Relaxed surfaces of NaBa2La4Zn16Si2Ni2 (I4/mmm)

Miller indices refer to the conventional cell with roughly a = 4.3 Å, c = 62.6 Å. A slab's termination, or an adsorbate's site, needn't be the most stable one. Unless it was free, the lattice is the bulk crystal's, which may come from another functional.

A (116) slab (8 Ba, 16 La, 4 Na, 8 Ni, 8 Si and 64 Zn atoms), relaxed in r2SCAN+rVV10 with the first 40 atoms held:
108
Lattice="6.0201 0 0 0 32.8337 0 0 0 27.1857" pbc="T T F"
La 0 7.137 11.53
Zn 0 18.576 11.672
Zn 3.01 8.315 11.867
Zn 1.505 25.322 12.036
Zn 4.515 25.322 12.036
Ni 1.505 14.761 12.146
Ni 4.515 14.761 12.146
Na 3.01 31.178 12.146
Zn 1.505 4.201 12.256
Zn 4.515 4.201 12.256
Zn 3.01 21.207 12.424
Zn 0 10.946 12.62
La 0 22.386 12.762
Ba 0 1.047 12.919
La 3.01 12.14 12.961
Zn 3.01 23.609 13.111
Zn 3.01 2.489 13.332
Si 0 13.34 13.305
Zn 1.505 19.487 13.498
Zn 4.515 19.487 13.498
Zn 1.505 9.208 13.688
Zn 4.515 9.208 13.688
Si 3.01 15.354 13.881
Zn 0 26.205 13.854
Zn 0 5.086 14.074
La 0 16.554 14.224
Ba 3.01 27.648 14.267
La 3.01 6.309 14.424
Zn 3.01 17.748 14.566
Zn 0 7.488 14.761
Zn 1.505 24.494 14.93
Zn 4.515 24.494 14.93
Ni 1.505 13.933 15.04
Ni 4.515 13.933 15.04
Na 0 30.35 15.04
Zn 1.505 3.373 15.15
Zn 4.515 3.373 15.15
Zn 0 20.379 15.318
Zn 3.01 10.119 15.514
La 3.01 21.558 15.656
Ba 3.01 28.921 8.144
Zn 1.32 10.795 8.187
Zn 4.7 10.795 8.187
Zn 0 27.345 8.334
Zn 0 6.488 8.412
Si 3.01 17.097 8.359
La 3.01 7.935 8.548
La 0 18.137 8.548
Zn 3.01 19.471 8.842
Zn 0 8.859 8.896
Na 0 31.94 9.184
Zn 1.731 5.042 9.321
Zn 4.289 5.042 9.321
Zn 1.734 25.924 9.354
Zn 4.286 25.924 9.354
Zn 0 21.869 9.535
Ni 1.742 15.7 9.634
Ni 4.278 15.7 9.634
Zn 3.01 11.759 9.706
La 3.01 23.004 9.805
Ba 3.01 1.996 9.901
La 0 13.209 10.006
Zn 0 24.315 10.126
Zn 0 3.51 10.334
Si 3.01 14.06 10.554
Zn 1.503 20.271 10.64
Zn 4.518 20.271 10.64
Zn 1.449 9.989 10.772
Zn 4.571 9.989 10.772
Si 0 16.203 11.042
Zn 3.01 27.239 11.071
Zn 3.01 5.959 11.274
Ba 0 28.559 11.371
La 3.01 17.423 11.488
La 0 11.271 15.697
Ba 3.01 0.135 15.814
Zn 0 22.735 15.912
Zn 0 1.456 16.115
Si 3.01 12.492 16.144
Zn 1.561 18.705 16.414
Zn 4.459 18.705 16.414
Zn 1.507 8.423 16.545
Zn 4.513 8.423 16.545
Si 0 14.634 16.631
Zn 3.01 25.184 16.852
Zn 3.01 4.38 17.06
La 3.01 15.486 17.18
Ba 0 26.698 17.285
La 0 5.69 17.381
Zn 0 16.936 17.48
Ni 1.268 12.995 17.552
Ni 4.752 12.995 17.552
Zn 3.01 6.826 17.651
Zn 1.276 2.77 17.832
Zn 4.744 2.77 17.832
Zn 1.279 23.652 17.865
Zn 4.741 23.652 17.865
Na 3.01 29.588 18.002
Zn 0 9.223 18.344
Zn 3.01 19.836 18.29
La 3.01 10.558 18.638
La 0 20.759 18.638
Si 0 11.597 18.827
Zn 3.01 22.206 18.773
Zn 3.01 1.349 18.852
Zn 1.69 17.899 18.999
Zn 4.33 17.899 18.999
Ba 0 32.607 19.042

A (112) slab (8 Ba, 16 La, 4 Na, 8 Ni, 8 Si and 64 Zn atoms), relaxed in r2SCAN+rVV10 with the first 40 atoms held:
108
Lattice="6.0201 0 0 0 31.7107 0 0 0 27.5871" pbc="T T F"
Zn 0 24.159 11.63
Zn 1.505 10.391 11.829
Zn 4.515 10.391 11.829
Zn 3.01 26.847 11.886
Ba 0 28.341 12.028
Ni 1.505 15.284 12.295
Ni 4.515 15.284 12.295
Na 3.01 31.139 12.295
Ba 0 2.227 12.562
Zn 3.01 3.721 12.705
Zn 1.505 20.177 12.762
Zn 4.515 20.177 12.762
Zn 0 6.409 12.961
La 3.01 7.675 13.082
Zn 0 8.896 13.198
Zn 1.505 25.361 13.256
Zn 4.515 25.361 13.256
Zn 3.01 11.62 13.458
La 0 12.856 13.576
Si 3.01 14.098 13.694
Si 0 16.184 13.893
La 3.01 17.426 14.011
Zn 0 18.662 14.129
Zn 1.505 4.921 14.331
Zn 4.515 4.921 14.331
Zn 3.01 21.386 14.389
La 0 22.607 14.505
Zn 3.01 23.873 14.626
Zn 1.505 10.105 14.825
Zn 4.515 10.105 14.825
Zn 0 26.562 14.883
Ba 3.01 28.055 15.025
Ni 1.505 14.998 15.292
Ni 4.515 14.998 15.292
Na 0 30.854 15.292
Ba 3.01 1.941 15.559
Zn 0 3.435 15.701
Zn 1.505 19.891 15.758
Zn 4.515 19.891 15.758
Zn 3.01 6.123 15.957
Si 0 16.884 8.131
La 3.01 17.926 8.121
Zn 0 19.318 8.194
Zn 3.01 21.97 8.316
Zn 3.01 24.443 8.422
Zn 1.306 5.469 8.528
Zn 4.714 5.469 8.528
La 0 23.082 8.474
Ba 3.01 27.992 8.618
Zn 0 26.374 8.753
Zn 1.716 10.744 9.097
Zn 4.304 10.744 9.097
Na 0 31.353 9.274
Ba 3.01 2.549 9.359
Zn 0 3.723 9.695
Ni 1.266 15.777 9.667
Ni 4.754 15.777 9.667
Zn 1.57 20.498 9.692
Zn 4.45 20.498 9.692
Zn 3.01 6.6 9.884
La 0 8.036 10.005
Zn 3.01 8.992 10.266
Zn 1.648 25.465 10.321
Zn 4.372 25.465 10.321
Zn 0 11.92 10.418
La 3.01 13.402 10.468
Si 0 14.322 10.859
Si 3.01 16.537 10.949
La 0 17.83 11.148
Zn 3.01 19.01 11.12
Zn 1.436 5.182 11.318
Zn 4.584 5.182 11.318
Zn 0 21.63 11.33
La 3.01 22.79 11.539
La 0 7.492 16.048
Zn 3.01 8.652 16.257
Zn 1.574 25.101 16.269
Zn 4.446 25.101 16.269
La 3.01 12.452 16.439
Zn 0 11.272 16.467
Si 0 13.745 16.638
Si 3.01 15.96 16.728
La 0 16.88 17.119
Zn 3.01 18.362 17.169
Zn 1.362 4.817 17.266
Zn 4.658 4.817 17.266
Zn 0 21.29 17.321
La 3.01 22.246 17.582
Zn 0 23.682 17.703
Zn 1.44 9.784 17.895
Zn 4.58 9.784 17.895
Ni 1.744 14.505 17.92
Ni 4.276 14.505 17.92
Zn 3.01 26.56 17.892
Ba 0 27.733 18.228
Na 3.01 30.639 18.313
Zn 1.294 19.538 18.49
Zn 4.726 19.538 18.49
Zn 3.01 3.908 18.834
Ba 0 2.29 18.969
La 3.01 7.2 19.113
Zn 1.704 24.813 19.059
Zn 4.316 24.813 19.059
Zn 0 5.839 19.165
Zn 0 8.312 19.271
Zn 3.01 10.964 19.393
La 0 12.356 19.466
Si 3.01 13.398 19.456

A (114) slab (8 Ba, 16 La, 4 Na, 8 Ni, 8 Si and 64 Zn atoms), relaxed in r2SCAN+rVV10 with the first 39 atoms held:
108
Lattice="6.0201 0 0 3.0101 32.1365 0 0 0 27.2596" pbc="T T F"
Zn 6.02 7.086 11.463
Zn 3.01 25.082 11.831
Zn 3.01 9.774 11.976
Zn 4.515 18.359 12.081
Zn 7.525 18.359 12.081
Ba 6.02 26.556 12.112
Zn 1.505 3.023 12.22
Zn 4.515 3.023 12.22
La 6.02 10.994 12.208
Si 3.01 12.22 12.442
Na 3.01 29.317 12.638
Si 6.02 14.278 12.835
La 3.01 15.504 13.068
Zn 4.515 23.474 13.056
Zn 7.525 23.474 13.056
Zn 1.505 8.139 13.196
Zn 4.515 8.139 13.196
Ba 6.02 32.078 13.165
Zn 6.02 16.723 13.301
Zn 6.02 1.416 13.446
Zn 3.01 19.411 13.814
Zn 3.01 4.068 13.952
La 6.02 20.616 14.043
Ni 1.505 12.967 14.117
Ni 4.515 12.967 14.117
La 6.02 5.318 14.19
Zn 3.01 21.865 14.282
Zn 3.01 6.522 14.42
Zn 6.02 24.518 14.787
Zn 6.02 9.21 14.932
Zn 4.515 17.795 15.037
Zn 7.525 17.795 15.037
Ba 3.01 25.992 15.069
Zn 1.505 2.459 15.177
Zn 4.515 2.459 15.177
La 3.01 10.43 15.165
Si 6.02 11.656 15.399
Na 6.02 28.753 15.595
Si 3.01 13.714 15.791
Zn 3.01 5.728 8.035
Zn 3.01 20.561 8.125
La 6.02 6.99 8.154
La 6.02 21.838 8.151
Zn 3.01 23.071 8.163
Zn 3.01 8.16 8.338
Ni 1.662 13.865 8.673
Ni 4.358 13.865 8.673
Ba 3.01 26.582 8.688
Zn 6.02 25.096 8.777
Zn 1.327 4.106 8.927
Zn 4.694 4.106 8.927
Zn 6.02 10.203 9.041
La 3.01 11.523 9.211
Zn 4.661 18.924 9.173
Zn 7.38 18.924 9.173
Si 6.02 12.654 9.579
Na 6.02 29.772 9.561
Ba 6.02 1.044 9.885
La 6.02 15.944 9.989
Zn 4.369 23.879 10.133
Zn 7.671 23.879 10.133
Zn 3.01 2.589 10.206
Si 3.01 14.8 10.154
Zn 1.548 8.682 10.306
Zn 4.472 8.682 10.306
Zn 3.01 17.3 10.271
Zn 6.02 20.03 10.947
Zn 6.02 4.647 10.996
La 3.01 21.106 11.134
La 3.01 5.9 11.22
Ni 1.44 13.465 11.291
Ni 4.58 13.465 11.291
Zn 6.02 22.45 11.31
La 6.02 15.036 15.957
Zn 4.505 22.894 16.02
Zn 7.536 22.894 16.02
Ba 3.01 31.441 16.134
Zn 1.522 7.608 16.155
Zn 4.498 7.608 16.155
Zn 3.01 16.139 16.19
Zn 3.01 0.636 16.29
Ni 1.381 12.533 16.946
Ni 4.639 12.533 16.946
Zn 6.02 18.68 16.902
Zn 6.02 3.392 17.001
La 3.01 19.929 16.994
La 3.01 4.747 17.195
Zn 6.02 21.163 17.247
Zn 6.02 5.801 17.276
Zn 3.01 24.134 17.763
Zn 1.736 1.923 18.002
Zn 4.284 1.923 18.002
Zn 3.01 8.867 17.971
Si 3.01 11.272 18.057
Zn 1.722 17.187 18.091
Zn 4.298 17.187 18.091
Ba 6.02 25.344 18.222
La 6.02 10.301 18.336
Si 6.02 13.373 18.59
Na 3.01 28.149 18.557
Zn 4.396 22.321 18.725
Zn 7.644 22.321 18.725
Zn 1.285 7.306 18.759
Zn 4.736 7.306 18.759
La 3.01 14.175 18.981
Zn 6.02 15.703 19.014
Zn 6.02 0.598 19.112
Ba 6.02 31.177 19.376

A (118) slab (8 Ba, 16 La, 4 Na, 8 Ni, 8 Si and 64 Zn atoms), relaxed in r2SCAN+rVV10 with the first 44 atoms held:
108
Lattice="6.0201 0 0 3.0101 33.7858 0 0 0 27.3103" pbc="T T F"
Zn 4.515 22.597 11.638
Zn 7.525 22.597 11.638
Zn 3.01 18.464 11.672
Zn 6.02 2.261 11.935
Zn 1.505 6.4 11.903
Zn 4.515 6.4 11.903
Si 6.02 10.551 11.876
La 6.02 19.609 12.109
Na 3.01 28.422 12.249
La 3.01 3.449 12.389
Si 3.01 12.508 12.622
Zn 1.505 16.658 12.594
Zn 4.515 16.658 12.594
Zn 3.01 20.798 12.563
Zn 6.02 4.595 12.826
Zn 1.505 0.462 12.86
Zn 4.515 0.462 12.86
La 6.02 13.674 13.067
Ba 6.02 31.049 13.251
Zn 3.01 14.834 13.51
Zn 6.02 23.321 13.525
Ni 1.505 10.993 13.655
Ni 4.515 10.993 13.655
Zn 3.01 7.152 13.801
Zn 3.01 32.451 13.785
Ba 3.01 24.723 14.06
La 6.02 8.312 14.243
Zn 6.02 17.391 14.485
Zn 4.515 21.524 14.45
Zn 7.525 21.524 14.45
Zn 3.01 1.188 14.748
Zn 1.505 5.328 14.716
Zn 4.515 5.328 14.716
Si 3.01 9.478 14.688
La 3.01 18.537 14.922
Na 6.02 27.35 15.061
La 6.02 2.377 15.201
Si 6.02 11.435 15.435
Zn 1.505 15.586 15.407
Zn 4.515 15.586 15.407
Zn 6.02 19.725 15.375
Zn 3.01 3.522 15.638
Zn 4.515 33.175 15.673
Zn 7.525 33.175 15.673
Zn 6.02 24.969 8.111
Ba 3.01 26.544 8.073
Zn 3.01 9.267 8.354
La 6.02 10.726 8.659
Zn 1.303 7.591 8.96
Zn 4.717 7.591 8.96
Zn 4.295 23.463 8.995
Zn 7.746 23.463 8.995
Zn 6.02 19.313 9.1
Si 3.01 11.478 9.222
Zn 3.01 3.492 9.289
La 3.01 20.575 9.293
Na 6.02 29.488 9.371
La 6.02 4.699 9.546
Zn 6.02 21.792 9.659
Zn 1.653 17.557 9.821
Zn 4.367 17.557 9.821
Zn 1.35 1.74 9.888
Zn 4.67 1.74 9.888
Zn 3.01 5.911 9.89
Si 6.02 13.464 10.085
La 3.01 14.54 10.093
Ba 3.01 32.433 10.282
Zn 6.02 15.817 10.614
Zn 3.01 0.055 10.848
Zn 3.01 24.574 10.833
Ni 1.579 11.97 10.946
Ni 4.441 11.97 10.946
Zn 6.02 8.23 11.034
Ba 6.02 25.869 11.255
La 3.01 9.303 11.49
La 3.01 12.652 15.824
Ba 3.01 29.902 16.05
Zn 6.02 13.75 16.243
Ni 1.558 10.014 16.334
Ni 4.462 10.014 16.334
Zn 3.01 22.021 16.446
Zn 6.02 31.193 16.475
Zn 6.02 6.095 16.667
Ba 6.02 23.435 17.014
La 3.01 7.347 17.174
Si 6.02 8.501 17.247
Zn 3.01 16.215 17.385
Zn 4.677 20.353 17.385
Zn 7.364 20.353 17.385
Zn 1.644 4.362 17.512
Zn 4.377 4.362 17.512
Zn 6.02 0.162 17.65
La 6.02 17.389 17.761
Na 3.01 26.31 17.937
La 3.01 1.376 18.026
Zn 3.01 18.625 18.004
Si 3.01 10.484 18.122
Zn 6.02 2.613 18.222
Zn 1.317 14.536 18.26
Zn 4.703 14.536 18.26
Zn 4.735 32.279 18.321
Zn 7.305 32.279 18.321
La 6.02 11.469 18.712
Ni 1.394 9.123 18.854
Ni 4.626 9.123 18.854
Zn 3.01 12.834 18.877
Ba 6.02 29.206 19.239
Zn 3.01 30.771 19.201
